Relaxed point defects in BiTb3O6 (Ia-3)

Each is one defect in a periodic cell, named by the atoms that it adds and removes. Nearby atoms may have rearranged, and its site needn't be the most stable one. Unless it was free, the lattice is the bulk crystal's, which may come from another functional.

One O vacancy (Bi8O47Tb24, charge +2), relaxed in r2SCAN:
79
Lattice="0 0 -10.781 0 10.781 0 10.781 0 0" pbc="T T T"
Tb 5.392 2.689 -10.439
Tb 10.764 8.077 -10.449
O 6.959 4.109 -9.641
O 1.611 6.646 -9.605
O 4.256 9.134 -9.561
O 9.173 9.486 -9.632
O 3.774 1.284 -9.516
O 9.618 1.599 -9.495
O 6.554 7.013 -9.501
O 1.299 3.624 -9.371
O 6.66 1.12 -9.216
O 4.101 4.267 -9.193
O 9.534 6.485 -9.219
O 1.265 9.636 -9.209
Tb 5.11 10.596 -8.259
Tb 10.454 0.011 -8.096
Bi 8.081 2.678 -8.097
Tb 0.334 5.383 -8.064
Tb 5.718 5.422 -8.091
Bi 2.626 8.071 -8.093
Bi 8.137 8.05 -8.068
Bi 2.746 2.79 -8.015
O 1.333 1.198 -7.018
O 9.472 4.258 -6.986
O 4.085 6.581 -6.994
O 6.714 9.61 -7.035
O 6.401 3.729 -6.689
O 1.113 6.976 -6.686
O 9.689 9.217 -6.661
O 3.876 9.722 -6.584
O 9.212 1.288 -6.543
O 1.577 4.132 -6.528
O 6.939 6.648 -6.502
Tb 10.761 2.71 -5.719
Tb 5.389 8.123 -5.742
Tb 8.09 5.065 -5.39
Tb 2.7 5.748 -5.377
Tb 8.108 10.449 -5.403
Tb 2.548 0.255 -5.337
Tb 10.752 8.059 -5.045
Tb 5.493 2.812 -4.922
O 9.191 6.64 -4.266
O 7.031 1.31 -4.239
O 3.794 4.134 -4.236
O 1.559 9.477 -4.244
O 4.134 1.139 -4.068
O 1.092 1.573 -4.093
O 9.634 3.8 -4.099
O 4.246 7.016 -4.115
O 6.533 9.215 -4.147
O 6.662 4.263 -3.791
O 1.281 6.511 -3.799
O 9.491 9.628 -3.794
Tb 5.717 0.004 -2.748
Bi 2.682 2.703 -2.687
Tb 5.04 5.421 -2.686
Tb 10.451 5.38 -2.689
Bi 2.69 8.075 -2.673
Bi 8.079 8.074 -2.715
Tb 0.301 10.765 -2.669
Bi 8.121 2.694 -2.64
O 9.511 1.159 -1.566
O 1.308 4.211 -1.569
O 6.667 6.509 -1.59
O 4.095 9.677 -1.62
O 6.504 1.581 -1.292
O 4.246 3.793 -1.285
O 9.638 6.983 -1.298
O 1.134 9.199 -1.263
O 6.976 9.511 -1.185
O 1.6 1.278 -1.135
O 9.242 4.1 -1.093
O 3.8 6.665 -1.143
Tb 5.424 8.071 -0.384
Tb 0.016 2.658 -0.305
Tb 8.075 0.319 -0.013
Tb 2.738 5.055 -0.012
Tb 8.089 5.715 -0.001
Tb 2.671 10.448 -0.009

One O vacancy (Bi8O47Tb24, charge +1, atomic moments summing to 0.6 μB), loosely relaxed in r2SCAN:
79
Lattice="0 0 -10.781 0 10.781 0 10.781 0 0" pbc="T T T"
Tb 2.709 5.048 -10.769
Tb 5.39 2.686 -10.435
Tb 10.771 8.081 -10.449
O 3.819 1.245 -9.591
O 6.969 4.109 -9.64
O 1.626 6.692 -9.609
O 9.181 9.489 -9.64
O 9.634 1.593 -9.5
O 1.175 3.801 -9.478
O 6.54 6.995 -9.501
O 4.266 9.156 -9.536
O 6.677 1.119 -9.208
O 4.1 4.247 -9.187
O 9.526 6.502 -9.215
O 1.27 9.641 -9.205
Tb 5.095 10.659 -8.21
Tb 10.451 0.004 -8.091
Bi 8.09 2.687 -8.092
Tb 0.337 5.378 -8.081
Tb 5.714 5.402 -8.089
Bi 2.644 8.082 -8.081
Bi 8.117 8.058 -8.077
Bi 2.746 2.694 -8.019
O 1.302 1.122 -6.959
O 9.488 4.251 -6.983
O 4.094 6.565 -6.992
O 6.706 9.622 -7.023
O 6.483 3.779 -6.672
O 1.132 6.983 -6.676
O 9.67 9.204 -6.664
O 3.871 9.663 -6.551
O 9.203 1.284 -6.539
O 1.583 4.111 -6.528
O 6.954 6.661 -6.514
Tb 10.775 2.696 -5.72
Tb 5.388 8.111 -5.736
Tb 8.085 5.056 -5.399
Tb 2.698 5.729 -5.392
Tb 8.1 10.448 -5.401
Tb 2.59 0.273 -5.331
Tb 5.446 2.786 -4.983
Tb 10.764 8.067 -5.048
O 7.005 1.308 -4.256
O 9.193 6.651 -4.267
O 3.795 4.127 -4.226
O 1.566 9.487 -4.241
O 1.107 1.583 -4.079
O 9.634 3.797 -4.109
O 4.248 7.002 -4.114
O 6.531 9.212 -4.139
O 4.143 1.136 -3.986
O 6.647 4.25 -3.808
O 1.281 6.511 -3.809
O 9.491 9.635 -3.795
Tb 5.72 0.005 -2.734
Bi 2.691 2.697 -2.675
Bi 8.106 2.691 -2.666
Tb 5.038 5.408 -2.685
Tb 10.448 5.382 -2.7
Bi 2.689 8.067 -2.677
Bi 8.083 8.076 -2.71
Tb 0.307 10.774 -2.668
O 9.498 1.155 -1.582
O 1.31 4.223 -1.61
O 6.668 6.51 -1.589
O 4.1 9.66 -1.617
O 6.511 1.583 -1.29
O 4.249 3.799 -1.272
O 9.642 6.984 -1.298
O 1.132 9.195 -1.271
O 6.98 9.503 -1.169
O 1.589 1.28 -1.122
O 9.221 4.109 -1.121
O 3.796 6.669 -1.141
Tb 5.412 8.073 -0.369
Tb 0.014 2.696 -0.309
Tb 8.083 0.324 -0.011
Tb 8.092 5.717 0
Tb 2.682 10.444 -0.008

One Tb vacancy (Bi8O48Tb23, charge -3), loosely relaxed in r2SCAN:
79
Lattice="0 0 -10.781 0 10.781 0 10.781 0 0" pbc="T T T"
Tb 2.712 5.042 -10.769
Tb 8.088 5.727 -10.752
Tb 2.691 10.451 -10.765
Tb 8.123 0.361 -10.747
Tb 5.411 2.708 -10.421
Tb 10.779 8.143 -10.414
O 9.047 9.368 -9.887
O 3.786 1.298 -9.636
O 9.422 1.868 -9.649
O 7.006 4.092 -9.637
O 1.585 6.616 -9.646
O 6.484 6.924 -9.568
O 1.156 3.781 -9.489
O 4.316 9.208 -9.533
O 1.417 9.5 -9.28
O 6.635 1.09 -9.21
O 4.162 4.308 -9.248
O 9.501 6.54 -9.166
Bi 2.678 8.097 -8.166
Tb 5.041 0 -8.09
Tb 0.338 5.389 -8.089
Tb 5.76 5.391 -8.088
Bi 8.13 8.212 -8.129
Bi 8.129 2.569 -8.045
Bi 2.681 2.684 -8.012
O 9.501 4.24 -7.009
O 6.635 9.693 -6.968
O 1.418 1.284 -6.898
O 4.162 6.477 -6.931
O 1.155 6.998 -6.691
O 4.317 1.575 -6.646
O 6.484 3.86 -6.609
O 1.584 4.167 -6.528
O 7.005 6.689 -6.536
O 9.425 8.92 -6.531
O 3.788 9.487 -6.546
O 9.05 1.413 -6.288
Tb 0 2.639 -5.762
Tb 5.409 8.075 -5.757
Tb 2.691 0.332 -5.414
Tb 8.088 5.054 -5.424
Tb 2.712 5.741 -5.41
Tb 8.123 10.42 -5.429
Tb 10.768 8.071 -5.07
Tb 5.412 2.699 -5.044
O 3.81 4.119 -4.259
O 1.597 9.495 -4.26
O 6.937 1.259 -4.207
O 9.193 6.653 -4.229
O 1.125 1.588 -4.086
O 9.665 3.809 -4.117
O 4.271 6.995 -4.099
O 6.526 9.175 -4.111
O 4.079 1.142 -3.784
O 6.688 4.261 -3.785
O 1.287 6.508 -3.811
O 9.52 9.646 -3.778
Tb 5.729 0 -2.698
Bi 2.681 2.692 -2.704
Bi 8.105 2.68 -2.715
Tb 5.061 5.391 -2.7
Tb 10.439 5.391 -2.699
Bi 2.68 8.09 -2.696
Bi 8.104 8.101 -2.682
Tb 0.343 10.78 -2.699
O 9.521 1.135 -1.618
O 1.288 4.273 -1.587
O 6.689 6.518 -1.613
O 4.079 9.64 -1.612
O 6.526 1.605 -1.286
O 4.273 3.789 -1.299
O 9.665 6.971 -1.278
O 1.125 9.194 -1.309
O 9.193 4.128 -1.17
O 6.938 9.522 -1.19
O 1.597 1.286 -1.143
O 3.809 6.664 -1.142
Tb 5.413 8.082 -0.353
Tb 10.769 2.708 -0.329

One Tb vacancy (Bi8O48Tb23, charge -2, atomic moments summing to 0.9 μB), loosely relaxed in r2SCAN:
79
Lattice="0 0 -10.781 0 10.781 0 10.781 0 0" pbc="T T T"
Tb 2.698 5.05 -10.776
Tb 8.111 5.729 -10.769
Tb 2.687 10.465 -10.77
Tb 8.097 0.366 -10.741
Tb 5.395 2.724 -10.438
Tb 10.773 8.167 -10.384
O 8.967 9.346 -9.763
O 6.996 4.124 -9.653
O 1.53 6.627 -9.668
O 3.775 1.311 -9.632
O 9.413 1.868 -9.636
O 1.157 3.777 -9.475
O 6.559 7.012 -9.508
O 4.314 9.222 -9.547
O 4.173 4.349 -9.283
O 6.622 1.109 -9.219
O 1.426 9.504 -9.245
O 9.465 6.581 -9.101
Bi 2.689 8.082 -8.181
Tb 5.04 0.007 -8.11
Bi 8.125 2.574 -8.051
Tb 0.339 5.38 -8.073
Tb 5.758 5.377 -8.097
Bi 8.104 8.152 -8.111
Bi 2.692 2.7 -7.999
O 9.496 4.226 -7.017
O 6.666 9.619 -7.047
O 1.441 1.283 -6.925
O 4.195 6.456 -6.901
O 1.172 7.004 -6.703
O 4.335 1.557 -6.637
O 6.478 3.896 -6.6
O 7.057 6.715 -6.591
O 9.395 8.847 -6.567
O 3.8 9.47 -6.56
O 1.567 4.166 -6.513
O 9.043 1.392 -6.328
Tb 10.778 2.622 -5.776
Tb 5.386 8.061 -5.753
Tb 2.701 0.321 -5.414
Tb 8.112 5.04 -5.415
Tb 2.718 5.733 -5.402
Tb 8.114 10.418 -5.438
Tb 0.004 8.052 -5.072
Tb 5.412 2.706 -5.042
O 3.831 4.134 -4.261
O 6.94 1.246 -4.224
O 9.186 6.655 -4.223
O 1.615 9.472 -4.25
O 1.116 1.563 -4.114
O 9.671 3.81 -4.128
O 4.264 7.01 -4.075
O 6.531 9.172 -4.13
O 4.076 1.154 -3.779
O 6.707 4.259 -3.767
O 1.275 6.508 -3.821
O 9.526 9.647 -3.831
Tb 5.729 0.007 -2.708
Bi 2.669 2.701 -2.72
Bi 8.113 2.669 -2.72
Tb 5.066 5.39 -2.688
Tb 10.439 5.388 -2.694
Bi 2.672 8.08 -2.674
Bi 8.107 8.105 -2.688
Tb 0.339 10.779 -2.708
O 9.523 1.104 -1.595
O 1.272 4.271 -1.58
O 6.699 6.53 -1.585
O 4.079 9.632 -1.615
O 6.533 1.611 -1.291
O 4.25 3.78 -1.317
O 9.667 6.982 -1.253
O 1.1 9.213 -1.279
O 1.606 1.295 -1.166
O 9.189 4.124 -1.171
O 6.946 9.533 -1.197
O 3.83 6.664 -1.114
Tb 5.412 8.11 -0.357
Tb 10.772 2.7 -0.325

One interstitial O atom (Bi8O49Tb24, charge -2), relaxed in r2SCAN:
81
Lattice="0 0 -10.781 0 10.781 0 10.781 0 0" pbc="T T T"
Tb 2.699 5.054 -10.778
Tb 8.078 5.714 -10.771
Tb 2.558 10.552 -10.655
Tb 5.404 2.723 -10.465
Tb 10.772 8.068 -10.419
O 3.934 1.296 -9.665
O 1.576 6.649 -9.671
O 9.243 9.572 -9.688
O 1.224 1.219 -9.561
O 7.013 4.092 -9.605
O 9.409 1.734 -9.502
O 1.124 3.929 -9.485
O 6.483 6.964 -9.527
O 4.228 9.241 -9.534
O 4.137 4.279 -9.258
O 6.655 1.109 -9.209
O 9.469 6.544 -9.17
O 1.282 9.404 -9.047
Bi 2.526 2.52 -8.26
Tb 10.557 0.126 -8.226
Tb 5.059 0.002 -8.087
Tb 0.319 5.399 -8.058
Tb 5.71 5.385 -8.088
Bi 2.735 8.008 -8.136
Bi 8.098 8.148 -8.088
Bi 8.013 2.644 -8.048
O 9.458 4.244 -6.993
O 6.666 9.662 -6.958
O 1.301 1.117 -6.851
O 4.184 6.464 -6.881
O 1.177 7.005 -6.688
O 9.633 9.133 -6.694
O 9.247 1.245 -6.556
O 4.282 1.521 -6.649
O 6.469 3.899 -6.601
O 1.525 4.133 -6.502
O 7.045 6.727 -6.539
O 3.793 9.453 -6.539
Tb 0.007 2.694 -5.725
Tb 5.392 8.078 -5.715
Tb 2.728 0.314 -5.381
Tb 8.083 5.064 -5.393
Tb 2.696 5.704 -5.396
Tb 8.121 10.441 -5.418
Tb 5.388 2.691 -5.077
Tb 0.015 8.072 -5.066
O 6.966 1.251 -4.304
O 3.904 4.179 -4.318
O 9.18 6.683 -4.236
O 1.617 9.463 -4.236
O 1.114 1.571 -4.131
O 9.669 3.823 -4.119
O 4.243 7.042 -4.053
O 6.55 9.176 -4.098
O 4.096 1.173 -3.774
O 1.258 6.474 -3.817
O 9.524 9.641 -3.829
O 6.73 4.237 -3.742
Bi 2.651 2.732 -2.772
Tb 5.717 0.01 -2.707
Bi 8.151 2.691 -2.692
Tb 5.069 5.387 -2.703
Tb 10.446 5.364 -2.664
Bi 8.101 8.096 -2.685
Tb 0.367 10.767 -2.712
Bi 2.696 8.09 -2.632
O 6.687 6.545 -1.605
O 4.089 9.625 -1.648
O 9.577 1.094 -1.542
O 1.251 4.225 -1.54
O 1.737 1.28 -1.377
O 6.547 1.611 -1.316
O 4.249 3.788 -1.326
O 9.646 6.952 -1.261
O 9.134 4.085 -1.156
O 1.1 9.24 -1.207
O 3.83 6.66 -1.117
O 6.955 9.52 -1.139
Tb 5.369 8.117 -0.337
Tb 0.129 2.554 -0.229
Tb 8.073 0.363 -0.013

One interstitial Bi atom (Bi9O48Tb24, charge +5), loosely relaxed in r2SCAN:
81
Lattice="0 0 -10.781 0 10.781 0 10.781 0 0" pbc="T T T"
Tb 8.146 0.338 -10.78
Tb 5.414 2.661 -10.486
Tb 0.005 8.141 -10.442
O 3.783 1.234 -9.665
O 7.003 4.1 -9.673
O 1.57 6.688 -9.669
O 6.548 6.972 -9.566
O 9.163 9.496 -9.575
O 9.826 1.565 -9.515
O 1.129 3.778 -9.542
O 4.303 9.146 -9.55
Bi 1.515 1.506 -9.266
O 9.499 6.53 -9.268
O 6.693 1.111 -9.213
O 4.161 4.304 -9.236
O 1.273 9.822 -9.212
Bi 8.061 2.723 -8.086
Tb 0.3 5.41 -8.118
Tb 5.779 5.429 -8.136
Bi 8.038 8.036 -8.086
Bi 2.7 8.056 -8.058
Tb 5.077 10.73 -8.099
Tb 10.235 10.617 -7.917
Bi 3.16 3.162 -7.623
O 1.237 1.118 -7.006
O 9.476 4.257 -6.987
O 4.064 6.493 -7.029
O 6.658 9.606 -6.93
O 6.5 3.75 -6.722
O 1.114 6.999 -6.679
O 4.303 1.546 -6.626
O 6.942 6.638 -6.558
O 9.538 9.086 -6.553
O 9.145 1.231 -6.48
O 1.548 4.157 -6.475
O 3.797 9.473 -6.525
Tb 10.732 2.683 -5.708
Tb 5.374 8.031 -5.732
Tb 2.667 0.297 -5.37
Tb 8.034 5.047 -5.411
Tb 8.051 10.389 -5.364
Tb 2.65 5.775 -5.349
Tb 5.433 2.644 -5.008
Tb 0.001 8.059 -5.022
O 3.759 4.06 -4.29
O 1.519 9.495 -4.251
O 6.976 1.213 -4.236
O 1.115 1.567 -4.095
O 9.61 3.849 -4.127
O 9 6.755 -4.138
O 4.228 6.942 -4.141
O 6.65 8.995 -4.024
O 4.104 1.109 -3.78
O 6.644 4.22 -3.84
O 1.219 6.543 -3.807
O 9.422 9.517 -3.598
Tb 5.053 5.368 -2.751
Bi 2.726 2.695 -2.724
Bi 8.042 2.694 -2.747
Tb 10.394 5.416 -2.733
Bi 2.699 8.033 -2.743
Bi 8.09 8.082 -2.698
Tb 5.762 10.777 -2.72
Tb 0.346 0 -2.642
O 6.761 6.644 -1.786
O 4.232 9.533 -1.693
O 9.505 1.204 -1.619
O 1.236 4.302 -1.636
O 9.521 7.182 -1.363
O 6.535 1.51 -1.284
O 4.262 3.792 -1.31
O 1.21 9.161 -1.282
O 7.188 9.415 -1.265
O 9.092 4.224 -1.245
O 3.855 6.653 -1.176
O 1.573 1.269 -0.97
Tb 10.626 2.86 -0.544
Tb 5.42 8.047 -0.389
Tb 2.867 10.237 -0.166
Tb 2.687 5.073 -0.052
Tb 8.064 5.756 -0.004

One interstitial Bi atom (Bi9O48Tb24, charge +3), loosely relaxed in r2SCAN:
81
Lattice="0 0 -10.781 0 10.781 0 10.781 0 0" pbc="T T T"
Tb 5.418 2.677 -10.486
Tb 10.764 8.099 -10.463
O 3.807 1.219 -9.698
O 6.998 4.107 -9.66
O 1.576 6.692 -9.652
O 1.095 3.802 -9.561
O 9.165 9.488 -9.591
O 9.875 1.574 -9.5
O 6.551 6.98 -9.524
O 4.274 9.121 -9.536
O 6.694 1.128 -9.209
Bi 1.55 1.544 -9.236
O 4.149 4.318 -9.24
O 9.511 6.526 -9.215
O 1.288 9.869 -9.206
Bi 8.064 2.726 -8.094
Tb 0.301 5.413 -8.103
Tb 5.785 5.44 -8.127
Bi 8.046 8.033 -8.08
Bi 2.692 8.06 -8.054
Tb 5.078 10.719 -8.122
Tb 10.234 10.623 -7.936
Bi 3.2 3.201 -7.583
O 4.041 6.488 -7.054
O 1.223 1.083 -6.979
O 9.489 4.235 -6.989
O 6.662 9.606 -7
O 6.494 3.725 -6.745
O 1.123 6.991 -6.673
O 4.319 1.541 -6.638
O 9.542 9.093 -6.583
O 9.124 1.244 -6.51
O 1.542 4.143 -6.461
O 6.931 6.631 -6.534
O 3.797 9.486 -6.546
Tb 10.723 2.657 -5.705
Tb 5.385 8.075 -5.728
Tb 2.68 0.296 -5.366
Tb 8.079 5.051 -5.401
Tb 2.656 5.779 -5.342
Tb 8.035 10.399 -5.348
Tb 5.443 2.651 -5.002
Tb 10.763 8.077 -5.028
O 3.731 4.035 -4.293
O 9.175 6.652 -4.286
O 1.569 9.505 -4.254
O 6.985 1.255 -4.235
O 1.132 1.571 -4.09
O 9.611 3.782 -4.124
O 4.246 6.929 -4.149
O 6.501 9.17 -4.128
O 6.639 4.24 -3.851
O 4.112 1.12 -3.788
O 1.261 6.546 -3.8
O 9.495 9.641 -3.752
Tb 10.404 5.432 -2.75
Bi 2.731 2.688 -2.72
Bi 8.04 2.7 -2.741
Tb 5.058 5.381 -2.708
Bi 2.705 8.041 -2.749
Bi 8.078 8.071 -2.708
Tb 0.322 10.76 -2.682
Tb 5.758 10.76 -2.703
O 1.251 4.272 -1.658
O 4.203 9.536 -1.688
O 9.496 1.188 -1.615
O 6.658 6.494 -1.611
O 6.53 1.566 -1.275
O 4.241 3.794 -1.297
O 9.648 7.027 -1.289
O 1.194 9.164 -1.291
O 9.097 4.197 -1.242
O 3.788 6.656 -1.177
O 7.032 9.49 -1.136
O 1.579 1.282 -0.911
Tb 10.627 2.843 -0.549
Tb 5.438 8.029 -0.381
Tb 2.849 10.231 -0.16
Tb 2.664 5.076 -0.06
Tb 8.102 0.318 -0.021
Tb 8.082 5.753 -0.021

One interstitial Bi atom (Bi9O48Tb24, charge +2, atomic moments summing to 0.9 μB), loosely relaxed in r2SCAN:
81
Lattice="0 0 -10.781 0 10.781 0 10.781 0 0" pbc="T T T"
Tb 5.413 2.689 -10.495
Tb 10.762 8.062 -10.469
O 3.844 1.206 -9.743
O 6.992 4.109 -9.674
O 1.569 6.659 -9.659
O 9.177 9.483 -9.658
O 1.044 3.837 -9.575
O 6.56 6.995 -9.555
O 9.68 1.593 -9.501
O 4.243 9.137 -9.537
O 4.144 4.312 -9.27
O 6.664 1.12 -9.215
O 9.489 6.52 -9.207
O 1.287 9.675 -9.186
Bi 1.863 1.857 -8.923
Tb 5.825 5.461 -8.151
Bi 8.07 2.678 -8.106
Tb 0.291 5.407 -8.091
Bi 2.681 8.065 -8.102
Bi 8.072 8.066 -8.108
Tb 5.068 10.721 -8.123
Tb 10.317 10.668 -8.064
Bi 3.493 3.491 -7.289
O 9.474 4.226 -6.994
O 4.076 6.458 -7.024
O 6.65 9.608 -7.002
O 1.21 1.038 -6.943
O 6.464 3.754 -6.709
O 1.112 6.986 -6.672
O 9.579 9.136 -6.657
O 4.314 1.51 -6.64
O 6.966 6.649 -6.56
O 3.791 9.469 -6.554
O 9.138 1.243 -6.545
O 1.513 4.141 -6.466
Tb 10.724 2.656 -5.716
Tb 5.378 8.063 -5.742
Tb 2.693 0.285 -5.372
Tb 8.068 5.037 -5.408
Tb 8.053 10.401 -5.389
Tb 2.634 5.821 -5.318
Tb 10.745 8.083 -5.054
Tb 5.466 2.63 -4.961
O 3.758 4.07 -4.322
O 9.159 6.648 -4.285
O 1.577 9.484 -4.26
O 7 1.225 -4.225
O 1.126 1.566 -4.121
O 9.613 3.78 -4.135
O 4.224 6.962 -4.131
O 6.502 9.154 -4.132
O 4.113 1.106 -3.793
O 6.654 4.219 -3.818
O 1.23 6.556 -3.784
O 9.487 9.632 -3.802
Bi 2.684 2.675 -2.715
Bi 8.071 2.671 -2.714
Tb 5.043 5.373 -2.718
Tb 10.406 5.391 -2.732
Bi 2.677 8.068 -2.714
Bi 8.069 8.064 -2.716
Tb 5.733 10.74 -2.697
Tb 0.317 10.757 -2.719
O 9.488 1.125 -1.608
O 1.25 4.237 -1.646
O 6.654 6.496 -1.627
O 4.128 9.574 -1.644
O 6.524 1.574 -1.297
O 4.234 3.788 -1.312
O 9.637 6.978 -1.298
O 1.13 9.173 -1.297
O 9.139 4.123 -1.206
O 3.784 6.645 -1.173
O 1.6 1.281 -1.105
O 6.982 9.481 -1.147
Tb 10.674 2.719 -0.468
Tb 5.397 8.048 -0.378
Tb 2.661 5.064 -0.06
Tb 2.724 10.313 -0.111
Tb 8.067 0.313 -0.024
Tb 8.089 5.728 -0.041

O in place of one Tb atom (Bi8O49Tb23, charge +1), loosely relaxed in r2SCAN:
80
Lattice="0 0 -10.781 0 10.781 0 10.781 0 0" pbc="T T T"
Tb 8.071 0.381 -10.758
Tb 5.414 2.699 -10.478
Tb 10.761 8.176 -10.396
O 6.82 4.217 -9.751
O 1.491 6.61 -9.682
O 8.844 9.289 -9.675
O 9.4 1.868 -9.647
O 4.31 9.311 -9.557
O 3.631 1.392 -9.529
O 6.566 7.113 -9.469
O 1.264 3.651 -9.417
O 1.407 9.491 -9.276
O 6.591 1.158 -9.228
O 9.387 6.618 -9.064
O 4.01 4.135 -9.036
Bi 2.679 8.127 -8.18
Bi 7.981 8.06 -8.222
Tb 5.038 0.033 -8.123
Bi 8.151 2.629 -8.076
Bi 2.694 2.713 -8.078
Tb 0.37 5.43 -8.076
Tb 5.734 5.359 -8.074
O 6.756 9.56 -7.217
O 1.484 1.381 -7.062
O 9.572 4.281 -7.004
O 4.217 6.517 -6.93
O 4.216 1.796 -6.782
O 1.789 4.13 -6.689
O 7.108 6.753 -6.716
O 1.205 6.976 -6.704
O 6.499 3.971 -6.596
O 3.872 9.552 -6.562
O 10.111 9.634 -6.612
O 9.195 8.48 -6.485
O 9.023 1.521 -6.373
Tb 10.775 2.678 -5.803
Tb 5.402 8.094 -5.76
Tb 8.204 10.455 -5.481
Tb 2.679 0.36 -5.417
Tb 8.165 5.073 -5.4
Tb 2.795 5.752 -5.396
Tb 5.433 2.77 -5.053
Tb 0.104 8.054 -5.03
O 6.966 1.264 -4.302
O 1.126 1.573 -4.18
O 9.71 3.835 -4.153
O 3.853 4.158 -4.236
O 9.226 6.663 -4.216
O 6.582 9.216 -4.213
O 1.687 9.499 -4.227
O 4.306 7.027 -4.088
O 4.092 1.178 -3.875
O 6.729 4.267 -3.76
O 1.325 6.502 -3.828
O 9.531 9.635 -3.813
Tb 5.754 0.018 -2.779
Bi 8.136 2.67 -2.76
Tb 0.349 0.006 -2.724
Bi 2.676 2.714 -2.737
Tb 5.085 5.41 -2.662
Tb 10.464 5.41 -2.689
Bi 2.702 8.097 -2.665
Bi 8.13 8.128 -2.74
O 9.539 1.1 -1.58
O 4.091 9.671 -1.633
O 1.286 4.274 -1.534
O 6.679 6.561 -1.55
O 6.547 1.62 -1.316
O 4.221 3.803 -1.267
O 1.1 9.221 -1.283
O 1.621 1.303 -1.203
O 9.198 4.118 -1.183
O 9.668 6.99 -1.249
O 6.963 9.568 -1.239
O 3.843 6.673 -1.066
Tb 5.408 8.185 -0.399
Tb 10.763 2.658 -0.347
Tb 8.095 5.717 -0.072
Tb 2.694 5.05 -0.024
Tb 2.641 10.465 -0.013

O in place of one Tb atom (Bi8O49Tb23, charge +3), loosely relaxed in r2SCAN:
80
Lattice="0 0 -10.781 0 10.781 0 10.781 0 0" pbc="T T T"
Tb 8.077 0.4 -10.729
Tb 5.369 2.742 -10.488
Tb 10.764 8.202 -10.349
O 3.862 1.269 -9.642
O 9.32 2.049 -9.574
O 8.861 9.314 -9.63
O 1.191 3.85 -9.468
O 7.107 4.109 -9.545
O 1.698 6.731 -9.528
O 6.622 7.051 -9.484
O 4.242 4.362 -9.355
O 4.203 9.015 -9.432
O 1.498 9.473 -9.134
O 6.691 1.328 -9.023
O 9.434 6.656 -9.039
Tb 5.731 5.384 -8.154
Bi 7.98 8.05 -8.213
Tb 5.038 0.042 -8.128
Bi 8.059 2.756 -8.106
Tb 0.366 5.395 -8.088
Bi 2.709 8.105 -8.129
Bi 2.7 2.731 -7.999
O 9.406 4.206 -7.193
O 4.049 6.653 -7.181
O 6.723 9.525 -7.22
O 1.434 1.35 -6.973
O 6.606 3.752 -6.793
O 1.304 7.175 -6.774
O 4.32 1.489 -6.654
O 7.037 6.732 -6.68
O 3.688 9.415 -6.672
O 10.065 9.687 -6.607
O 8.769 1.603 -6.519
O 1.488 4.226 -6.526
O 9.175 8.526 -6.477
Tb 10.743 2.617 -5.845
Tb 5.404 8.107 -5.756
Tb 8.136 10.475 -5.481
Tb 2.637 0.345 -5.403
Tb 8.165 5.059 -5.38
Tb 2.734 5.742 -5.389
Tb 5.435 2.629 -5.071
Tb 0.089 8.123 -5.02
O 3.888 4.133 -4.372
O 6.986 1.219 -4.221
O 1.046 1.55 -4.174
O 9.687 3.847 -4.207
O 9.211 6.677 -4.232
O 4.298 6.994 -4.181
O 6.561 9.206 -4.209
O 1.644 9.512 -4.174
O 6.742 4.22 -3.854
O 1.319 6.537 -3.873
O 4.091 1.163 -3.802
O 9.498 9.659 -3.797
Bi 2.657 2.718 -2.76
Tb 0.339 0.025 -2.673
Tb 5.749 0.018 -2.702
Bi 8.153 2.661 -2.739
Tb 5.097 5.371 -2.746
Tb 10.482 5.401 -2.722
Bi 2.703 8.106 -2.664
Bi 8.132 8.143 -2.735
O 1.277 4.28 -1.567
O 4.111 9.628 -1.553
O 9.547 1.104 -1.463
O 6.694 6.485 -1.543
O 4.234 3.775 -1.368
O 6.589 1.614 -1.252
O 1.64 1.327 -1.172
O 9.205 4.132 -1.221
O 3.854 6.659 -1.188
O 9.725 6.986 -1.204
O 1.125 9.222 -1.211
O 6.959 9.547 -1.169
Tb 5.413 8.078 -0.398
Tb 0.02 2.754 -0.319
Tb 8.18 5.729 -0.081
Tb 2.741 5.084 -0.046
Tb 2.689 10.476 -0.023
